Relaxed crystal structures

Ir24O47 (Amm2), no spin, relaxed in r2SCAN:
{"group": "Amm2", "cell": {"a": 9.457, "b": 12.695, "c": 12.653}, "sites": [["Ir", "2a", 0, 0, 0], ["Ir", "2a", 0, 0, 0.4847], ["Ir", "2b", 0.5, 0, 0.2339], ["Ir", "2b", 0.5, 0, 0.7347], ["Ir", "4c", 0.1577, 0, 0.2301], ["Ir", "4c", 0.1665, 0, 0.7364], ["Ir", "4c", 0.3332, 0, 0.4834], ["Ir", "4c", 0.3327, 0, 0.9856], ["Ir", "4d", 0, 0.2491, 0.735], ["Ir", "4e", 0.5, 0.2498, 0.4848], ["Ir", "8f", 0.1665, 0.2496, 0.9853], ["Ir", "8f", 0.3329, 0.2495, 0.2348], ["O", "2a", 0, 0, 0.3283], ["O", "2a", 0, 0, 0.6397], ["O", "2a", 0, 0, 0.8345], ["O", "4c", 0.3314, 0, 0.1387], ["O", "4c", 0.3335, 0, 0.329], ["O", "4c", 0.3328, 0, 0.6387], ["O", "4c", 0.3334, 0, 0.8311], ["O", "4d", 0, 0.2491, 0.5811], ["O", "4d", 0, 0.2495, 0.8896], ["O", "4e", 0.5, 0.0957, 0.4841], ["O", "4e", 0.5, 0.0957, 0.9845], ["O", "4e", 0.5, 0.1539, 0.2343], ["O", "4e", 0.5, 0.1547, 0.7351], ["O", "8f", 0.1638, 0.1539, 0.2324], ["O", "8f", 0.1659, 0.0958, 0.9907], ["O", "8f", 0.1668, 0.0961, 0.4835], ["O", "8f", 0.1669, 0.1538, 0.736], ["O", "8f", 0.3331, 0.2494, 0.8891], ["O", "8f", 0.3333, 0.2495, 0.5806]]}
